Relaxed surfaces of MnFeAl12 (Amm2)

Miller indices refer to the conventional cell with roughly a = 8.7 Å, b = 7.4 Å, c = 6.4 Å. A slab's termination, or an adsorbate's site, needn't be the most stable one. Unless it was free, the lattice is the bulk crystal's, which may come from another functional.

A (010) slab (36 Al, 3 Fe and 3 Mn atoms, net moment 3.7 μB), relaxed in r2SCAN:
42
Lattice="6.4046 0 0 0 8.7195 0 0 0 24.453" pbc="T T F"
Al 2.052 0 7.257
Al 0.261 2.215 7.254
Al 0.261 6.505 7.254
Al 4.859 4.36 7.352
Al 4.32 1.289 8.134
Al 4.32 7.431 8.134
Al 2.563 3.076 8.307
Al 2.563 5.643 8.307
Mn 6.37 0 8.528
Fe 0.539 4.36 8.572
Al 0.222 2.194 9.813
Al 0.222 6.525 9.813
Al 2.058 0 9.921
Al 4.835 4.36 9.957
Al 5.24 0 10.822
Al 1.632 4.36 10.834
Al 3.432 2.184 10.882
Al 3.432 6.535 10.882
Mn 3.191 0 12.227
Al 1.145 1.308 12.227
Al 5.709 3.037 12.227
Fe 3.7 4.36 12.227
Al 5.709 5.682 12.227
Al 1.145 7.411 12.227
Al 5.24 0 13.631
Al 3.432 2.184 13.571
Al 1.632 4.36 13.619
Al 3.432 6.535 13.571
Al 2.058 0 14.532
Al 4.835 4.36 14.496
Al 0.222 2.194 14.64
Al 0.222 6.525 14.64
Mn 6.37 0 15.925
Fe 0.539 4.36 15.881
Al 2.563 3.076 16.146
Al 2.563 5.643 16.146
Al 4.32 1.289 16.319
Al 4.32 7.431 16.319
Al 4.859 4.36 17.101
Al 2.052 0 17.196
Al 0.261 2.215 17.199
Al 0.261 6.505 17.199

A (010) slab with Al8 beyond the crystal's formula (44 Al, 3 Fe and 3 Mn atoms, net moment 4 μB), relaxed in r2SCAN:
50
Lattice="6.4046 0 0 0 8.7195 0 0 0 26.5678" pbc="T T F"
Al 0.288 2.232 7.069
Al 0.288 6.487 7.069
Al 1.792 0 7.228
Al 5.016 4.36 7.26
Al 3.395 2.21 8.107
Al 3.395 6.51 8.107
Al 5.407 0 8.253
Al 1.543 4.36 8.286
Mn 3.213 0 9.435
Fe 3.699 4.36 9.527
Al 1.148 1.308 9.568
Al 5.719 3.049 9.562
Al 5.719 5.671 9.562
Al 1.148 7.412 9.568
Al 3.438 2.19 10.798
Al 3.438 6.529 10.798
Al 5.309 0 10.934
Al 1.587 4.36 10.948
Al 2.095 0 11.912
Al 4.814 4.36 11.913
Al 0.236 2.184 11.988
Al 0.236 6.536 11.988
Mn 6.388 0 13.284
Al 4.351 1.302 13.284
Al 2.53 3.048 13.284
Fe 0.525 4.36 13.284
Al 2.53 5.672 13.284
Al 4.351 7.417 13.284
Al 0.236 2.184 14.58
Al 0.236 6.536 14.58
Al 2.095 0 14.656
Al 4.814 4.36 14.655
Al 5.309 0 15.634
Al 1.587 4.36 15.62
Al 3.438 2.19 15.77
Al 3.438 6.529 15.77
Al 1.148 1.308 17
Al 5.719 3.049 17.006
Fe 3.699 4.36 17.041
Al 5.719 5.671 17.006
Al 1.148 7.412 17
Mn 3.213 0 17.133
Al 5.407 0 18.315
Al 1.543 4.36 18.282
Al 3.395 2.21 18.461
Al 3.395 6.51 18.461
Al 1.792 0 19.34
Al 5.016 4.36 19.308
Al 0.288 2.232 19.499
Al 0.288 6.487 19.499

A (010) slab with Al2 beyond the crystal's formula (74 Al, 6 Fe and 6 Mn atoms, net moment 7.8 μB), relaxed in r2SCAN:
86
Lattice="8.7195 0 0 0 12.8091 0 0 0 26.4545" pbc="T T F"
Al 4.36 5.11 7.164
Al 2.164 6.117 8.083
Al 6.555 6.117 8.083
Al 4.36 1.624 8.315
Al 0 4.303 8.28
Al 4.36 7.887 8.346
Al 0 10.748 8.268
Al 2.222 12.556 8.253
Al 6.498 12.556 8.253
Al 1.301 8.466 9.095
Al 7.419 8.466 9.095
Al 1.294 2.076 9.169
Al 7.426 2.076 9.169
Al 3.073 10.242 9.311
Al 5.646 10.242 9.311
Al 3.061 3.863 9.398
Al 5.659 3.863 9.398
Mn 0 0.02 9.533
Mn 0 6.418 9.473
Fe 4.36 12.281 9.546
Fe 4.36 5.845 9.73
Al 2.187 6.217 10.75
Al 6.532 6.217 10.75
Al 2.201 12.58 10.814
Al 6.518 12.58 10.814
Al 4.36 1.588 10.931
Al 0 4.343 10.945
Al 0 10.741 10.934
Al 4.36 7.992 10.962
Al 0 1.148 11.835
Al 0 7.559 11.811
Al 4.36 11.153 11.825
Al 2.161 2.931 11.902
Al 6.559 2.931 11.902
Al 4.36 4.742 11.867
Al 2.167 9.354 11.886
Al 6.553 9.354 11.886
Al 3.05 0.664 13.227
Al 5.669 0.664 13.227
Fe 4.36 2.677 13.227
Mn 0 3.211 13.227
Al 1.31 5.258 13.227
Al 7.41 5.258 13.227
Al 3.04 7.084 13.227
Al 5.679 7.084 13.227
Fe 4.36 9.091 13.227
Mn 0 9.621 13.227
Al 1.306 11.646 13.227
Al 7.413 11.646 13.227
Al 0 1.148 14.619
Al 2.161 2.931 14.553
Al 6.559 2.931 14.553
Al 4.36 4.742 14.587
Al 0 7.559 14.643
Al 2.167 9.354 14.569
Al 6.553 9.354 14.569
Al 4.36 11.153 14.63
Al 4.36 1.588 15.524
Al 0 4.343 15.509
Al 4.36 7.992 15.492
Al 0 10.741 15.521
Al 2.201 12.58 15.641
Al 6.518 12.58 15.641
Al 2.187 6.217 15.705
Al 6.532 6.217 15.705
Fe 4.36 5.845 16.724
Mn 0 0.02 16.921
Fe 4.36 12.281 16.909
Mn 0 6.418 16.981
Al 3.061 3.863 17.057
Al 5.659 3.863 17.057
Al 3.073 10.242 17.144
Al 5.646 10.242 17.144
Al 1.294 2.076 17.286
Al 7.426 2.076 17.286
Al 1.301 8.466 17.36
Al 7.419 8.466 17.36
Al 4.36 1.624 18.139
Al 4.36 7.887 18.109
Al 0 4.303 18.174
Al 0 10.748 18.187
Al 2.222 12.556 18.201
Al 6.498 12.556 18.201
Al 2.164 6.117 18.371
Al 6.555 6.117 18.371
Al 4.36 5.11 19.291

A (010) slab with Al24 beyond the crystal's formula (72 Al, 4 Fe and 4 Mn atoms, net moment 0.7 μB), relaxed in r2SCAN:
80
Lattice="8.7195 0 0 0 12.8091 0 0 0 25.4538" pbc="T T F"
Al 3.009 10.352 7.101
Al 5.711 10.352 7.101
Al 1.373 8.37 7.192
Al 7.347 8.37 7.192
Al 2.201 12.614 8.313
Al 6.518 12.614 8.313
Al 2.232 6.078 8.358
Al 6.488 6.078 8.358
Al 0 10.741 8.384
Al 4.36 8.129 8.485
Al 4.36 1.403 8.574
Al 0 4.583 8.63
Al 2.188 2.995 9.399
Al 6.531 2.995 9.399
Al 0 1.041 9.504
Al 0 7.418 9.523
Al 4.36 11.171 9.53
Al 4.36 4.851 9.551
Al 2.224 9.398 9.566
Al 6.496 9.398 9.566
Al 3.065 0.653 10.837
Al 5.655 0.653 10.837
Fe 4.36 2.698 10.773
Mn 0 3.195 10.792
Mn 0 9.578 10.83
Al 1.294 11.661 10.806
Al 7.426 11.661 10.806
Al 1.303 5.272 10.911
Al 7.416 5.272 10.911
Al 3.062 7.089 10.852
Al 5.658 7.089 10.852
Fe 4.36 9.084 10.981
Al 2.194 2.948 12.076
Al 6.525 2.948 12.076
Al 0 1.117 12.218
Al 4.36 4.792 12.24
Al 2.194 9.376 12.183
Al 6.526 9.376 12.183
Al 4.36 11.211 12.248
Al 0 7.475 12.262
Al 4.36 1.613 13.188
Al 0 4.316 13.218
Al 4.36 7.989 13.234
Al 0 10.707 13.213
Al 2.192 12.56 13.268
Al 6.527 12.56 13.268
Al 2.189 6.174 13.375
Al 6.531 6.174 13.375
Mn 0 0.022 14.499
Al 3.066 3.84 14.548
Al 5.654 3.84 14.548
Fe 4.36 12.297 14.51
Al 1.29 2.056 14.592
Al 7.429 2.056 14.592
Fe 4.36 5.89 14.621
Al 1.299 8.488 14.599
Al 7.421 8.488 14.599
Mn 0 6.397 14.712
Al 3.068 10.298 14.665
Al 5.652 10.298 14.665
Al 4.36 1.561 15.925
Al 0 4.22 15.929
Al 4.36 8.026 15.934
Al 0 10.74 15.944
Al 2.189 12.613 15.883
Al 6.531 12.613 15.883
Al 2.187 6.154 16.051
Al 6.532 6.154 16.051
Al 4.36 4.578 16.818
Al 0 7.805 16.865
Al 0 1.033 16.994
Al 4.36 11.407 17.001
Al 2.19 2.999 17.094
Al 6.529 2.999 17.094
Al 2.226 9.313 17.141
Al 6.494 9.313 17.141
Al 1.383 11.594 18.319
Al 7.336 11.594 18.319
Al 2.988 0.78 18.364
Al 5.731 0.78 18.364

A (010) slab with Al20 beyond the crystal's formula (92 Al, 6 Fe and 6 Mn atoms, net moment 6.6 μB), relaxed in r2SCAN:
104
Lattice="6.4046 0 0 0 17.4391 0 0 0 29.1784" pbc="T T F"
Al 5.479 3.023 7.391
Al 5.479 5.696 7.391
Al 3.184 2.266 8.42
Al 3.184 6.454 8.42
Al 3.591 10.956 8.367
Al 3.591 15.203 8.367
Al 5.024 0.093 8.518
Al 5.024 8.626 8.518
Al 1.37 4.36 8.559
Al 1.873 13.079 8.56
Al 0.419 2.07 9.448
Al 0.419 6.65 9.448
Al 0.169 10.941 9.414
Al 0.169 15.218 9.414
Al 2.224 8.808 9.55
Al 2.224 17.351 9.55
Al 4.781 13.079 9.591
Al 4.794 4.36 9.664
Al 4.384 1.35 10.812
Al 4.384 7.37 10.812
Mn 0.028 8.75 10.772
Fe 0.532 13.079 10.836
Mn 0.028 17.408 10.772
Al 2.513 3.082 10.89
Al 2.513 5.637 10.89
Al 4.368 10.009 10.882
Al 2.544 11.762 10.851
Al 2.544 14.396 10.851
Al 4.368 16.149 10.882
Fe 0.491 4.36 11.001
Al 0.239 2.171 12.12
Al 0.239 6.548 12.12
Al 0.263 10.918 12.103
Al 0.263 15.241 12.103
Al 2.118 0.002 12.24
Al 2.118 8.717 12.24
Al 4.82 4.36 12.291
Al 4.816 13.079 12.25
Al 5.319 0.004 13.214
Al 1.621 4.36 13.239
Al 5.319 8.715 13.214
Al 1.639 13.079 13.214
Al 3.468 2.175 13.289
Al 3.468 6.545 13.289
Al 3.456 10.906 13.291
Al 3.456 15.253 13.291
Al 1.176 1.305 14.589
Al 5.758 3.039 14.589
Fe 3.758 4.36 14.589
Al 5.758 5.681 14.589
Al 1.176 7.415 14.589
Mn 3.21 8.723 14.589
Al 1.171 10.024 14.589
Al 5.753 11.765 14.589
Fe 3.749 13.079 14.589
Al 5.753 14.393 14.589
Al 1.171 16.135 14.589
Mn 3.21 17.436 14.589
Al 3.468 2.175 15.89
Al 1.621 4.36 15.94
Al 3.468 6.545 15.89
Al 3.456 10.906 15.887
Al 3.456 15.253 15.887
Al 5.319 0.004 15.964
Al 5.319 8.715 15.964
Al 1.639 13.079 15.964
Al 2.118 0.002 16.939
Al 4.82 4.36 16.887
Al 2.118 8.717 16.939
Al 4.816 13.079 16.928
Al 0.239 2.171 17.058
Al 0.239 6.548 17.058
Al 0.263 10.918 17.075
Al 0.263 15.241 17.075
Fe 0.491 4.36 18.177
Al 2.513 3.082 18.289
Al 2.513 5.637 18.289
Al 4.368 10.009 18.296
Al 2.544 11.762 18.327
Fe 0.532 13.079 18.342
Al 2.544 14.396 18.327
Al 4.368 16.149 18.296
Al 4.384 1.35 18.366
Al 4.384 7.37 18.366
Mn 0.028 8.75 18.407
Mn 0.028 17.408 18.407
Al 4.794 4.36 19.514
Al 2.224 8.808 19.629
Al 4.781 13.079 19.587
Al 2.224 17.351 19.629
Al 0.419 2.07 19.731
Al 0.419 6.65 19.731
Al 0.169 10.941 19.764
Al 0.169 15.218 19.764
Al 1.37 4.36 20.62
Al 1.873 13.079 20.618
Al 5.024 0.093 20.661
Al 5.024 8.626 20.661
Al 3.184 2.266 20.758
Al 3.184 6.454 20.758
Al 3.591 10.956 20.812
Al 3.591 15.203 20.812
Al 5.479 3.023 21.788
Al 5.479 5.696 21.788

A (010) slab with Al18 beyond the crystal's formula (90 Al, 6 Fe and 6 Mn atoms, net moment 7.3 μB), relaxed in r2SCAN:
102
Lattice="8.7195 0 0 0 12.8091 0 0 0 29.1784" pbc="T T F"
Al 2.712 7.149 7.422
Al 6.41 2.895 8.329
Al 2.253 9.609 8.318
Al 4.308 4.901 8.421
Al 6.528 9.203 8.415
Al 2.233 2.999 8.451
Al 0.144 7.649 8.48
Al 0.015 1.465 8.561
Al 4.463 11.031 8.6
Al 2.213 12.61 9.404
Al 6.551 12.581 9.419
Al 2.012 5.79 9.527
Al 6.477 6.396 9.453
Al 4.248 8.023 9.495
Al 0.03 10.604 9.54
Al 4.382 1.629 9.591
Al 8.523 4.176 9.589
Al 5.8 4.019 10.786
Mn 8.665 6.367 10.836
Al 1.47 8.317 10.768
Fe 4.395 12.309 10.846
Mn 0.01 12.794 10.753
Al 7.331 2.001 10.887
Al 1.26 2.109 10.88
Al 3.211 3.776 10.882
Fe 4.331 5.912 10.883
Al 7.563 8.523 10.882
Al 5.648 10.211 10.875
Al 3.029 10.33 10.856
Al 2.182 6.08 12.139
Al 6.502 6.254 12.13
Al 6.545 12.502 12.108
Al 2.206 12.615 12.094
Al 4.318 8.032 12.216
Al 0.036 10.702 12.239
Al 4.407 1.583 12.26
Al 8.677 4.274 12.265
Al 8.7 1.102 13.218
Al 4.394 4.792 13.218
Al 0.035 7.51 13.219
Al 4.356 11.194 13.215
Al 2.187 2.954 13.29
Al 6.524 2.968 13.29
Al 2.187 9.372 13.287
Al 6.536 9.358 13.289
Al 3.078 0.66 14.589
Al 5.706 0.664 14.589
Fe 4.372 2.666 14.589
Mn 8.701 3.206 14.589
Al 1.285 5.233 14.589
Al 7.394 5.256 14.589
Al 3.025 7.079 14.589
Al 5.644 7.088 14.589
Fe 4.339 9.089 14.589
Mn 0.021 9.619 14.589
Al 7.435 11.638 14.589
Al 1.32 11.664 14.589
Al 2.187 2.954 15.889
Al 6.524 2.968 15.888
Al 2.187 9.372 15.891
Al 6.536 9.358 15.889
Al 8.7 1.102 15.96
Al 4.394 4.792 15.96
Al 0.035 7.51 15.96
Al 4.356 11.194 15.963
Al 4.407 1.583 16.918
Al 8.677 4.274 16.913
Al 0.036 10.702 16.939
Al 2.182 6.08 17.04
Al 6.502 6.254 17.048
Al 4.318 8.032 16.962
Al 6.545 12.502 17.07
Al 2.206 12.615 17.085
Al 7.331 2.001 18.291
Al 1.26 2.109 18.298
Al 3.211 3.776 18.296
Fe 4.331 5.912 18.295
Mn 8.665 6.367 18.342
Al 7.563 8.523 18.296
Al 5.648 10.211 18.303
Al 3.029 10.33 18.322
Fe 4.395 12.309 18.332
Al 5.8 4.019 18.393
Al 1.47 8.317 18.411
Mn 0.01 12.794 18.425
Al 4.382 1.629 19.588
Al 8.523 4.176 19.59
Al 0.03 10.604 19.638
Al 2.012 5.79 19.652
Al 6.477 6.396 19.725
Al 4.248 8.023 19.684
Al 2.213 12.61 19.774
Al 6.551 12.581 19.759
Al 0.015 1.465 20.617
Al 4.463 11.031 20.578
Al 2.233 2.999 20.727
Al 0.144 7.649 20.699
Al 6.41 2.895 20.849
Al 4.308 4.901 20.757
Al 6.528 9.203 20.763
Al 2.253 9.609 20.86
Al 2.712 7.149 21.757
